Relaxed structures: Ba2Sr7

Films of Ba2Sr7 were cut with (0001), (10-10) or (10-11) faces. Each has the bulk's composition, and bare surfaces. Indices refer to the conventional cell of the ordered crystal (P-3m1). On the cubic axes of the simpler crystal in which Sr and Ba aren't told apart, (0001) is of the type {111}, (10-10) is of the type {211} and (10-11) is of the type {811}. The in-plane lattice was held at the bulk's, and all atoms relaxed.

The (0001) surface of Ba2Sr7 (P-3m1), 12.3 Å film, relaxed in r2SCAN:
9
Lattice="6.8873 0 0 -3.4436 5.9646 0 0 0 23.86" pbc="T T F"
Sr 3.444 1.988 6.41
Sr 0 0 7.898
Ba 0 3.976 9.019
Sr 3.444 1.988 10.485
Sr 0 0 11.93
Sr 0 3.976 13.375
Ba 3.444 1.988 14.841
Sr 0 0 15.962
Sr 0 3.976 17.45

The (0001) surface of Ba2Sr7 (P-3m1), 12.3 Å film, relaxed in PBEsol:
9
Lattice="6.683 0 0 -3.3415 5.7876 0 0 0 23.86" pbc="T T F"
Sr 3.341 1.929 6.523
Sr 0 0 8.011
Ba 0 3.858 9.092
Sr 3.341 1.929 10.518
Sr 0 0 11.93
Sr 0 3.858 13.342
Ba 3.341 1.929 14.768
Sr 0 0 15.849
Sr 0 3.858 17.337

The (10-10) surface of Ba2Sr7 (P-3m1), 11.6 Å film, relaxed in r2SCAN:
18
Lattice="6.8873 0 0 0 12.6069 0 0 0 22.646" pbc="T T F"
Ba 0 9.799 6.485
Sr 0 1.41 6.652
Sr 0 5.572 6.688
Sr 3.444 3.742 8.306
Sr 3.444 7.917 8.326
Sr 3.444 12.177 8.327
Ba 0 2.907 10.435
Sr 0 11.325 10.434
Sr 0 7.148 10.459
Sr 3.444 1.282 12.212
Sr 3.444 5.459 12.187
Ba 3.444 9.7 12.211
Sr 0 0.429 14.319
Sr 0 4.69 14.32
Sr 0 8.865 14.34
Sr 3.444 7.035 15.958
Sr 3.444 11.197 15.994
Ba 3.444 2.808 16.161

The (10-10) surface of Ba2Sr7 (P-3m1), 11.6 Å film, relaxed in PBEsol:
18
Lattice="6.683 0 0 0 12.2544 0 0 0 22.646" pbc="T T F"
Ba 0 9.61 6.594
Sr 0 1.446 6.727
Sr 0 5.502 6.768
Sr 3.341 3.727 8.389
Sr 3.341 7.801 8.419
Sr 3.341 11.918 8.427
Ba 0 2.813 10.44
Sr 0 10.985 10.444
Sr 0 6.93 10.469
Sr 3.341 1.27 12.202
Sr 3.341 5.325 12.177
Ba 3.341 9.442 12.206
Sr 0 0.337 14.219
Sr 0 4.454 14.228
Sr 0 8.528 14.257
Sr 3.341 6.752 15.878
Sr 3.341 10.808 15.919
Ba 3.341 2.645 16.052

The (10-11) surface of Ba2Sr7 (P-3m1), 10.5 Å film, relaxed in r2SCAN:
18
Lattice="6.8873 0 0 -3.4436 13.9467 0 0 0 22.8936" pbc="T T F"
Sr 0 3.667 6.409
Sr 3.444 6.49 7.105
Sr 0 9.543 7.528
Ba 3.444 13.087 7.814
Sr 3.444 2.562 8.725
Ba 0 5.992 9.645
Sr 3.444 9.309 10.082
Sr 0 12.58 10.468
Sr 0 2.074 11.009
Sr 3.444 5.557 11.885
Sr 0 8.997 12.425
Sr 3.444 12.268 12.811
Ba 3.444 1.639 13.249
Sr 0 5.069 14.169
Ba 3.444 8.491 15.08
Sr 0 12.034 15.366
Sr 0 1.141 15.789
Sr 3.444 3.964 16.484

The (10-11) surface of Ba2Sr7 (P-3m1), 10.5 Å film, relaxed in PBEsol:
18
Lattice="6.683 0 0 -3.3415 13.5524 0 0 0 22.8936" pbc="T T F"
Sr 0 3.488 6.519
Sr 3.341 6.289 7.203
Sr 0 9.302 7.653
Ba 3.341 12.705 7.95
Sr 3.341 2.48 8.823
Ba 0 5.803 9.662
Sr 3.341 9.033 10.127
Sr 0 12.242 10.527
Sr 0 2.019 11.036
Sr 3.341 5.396 11.857
Sr 0 8.725 12.366
Sr 3.341 11.935 12.767
Ba 3.341 1.612 13.232
Sr 0 4.935 14.071
Ba 3.341 8.262 14.943
Sr 0 11.665 15.241
Sr 0 1.126 15.691
Sr 3.341 3.927 16.374
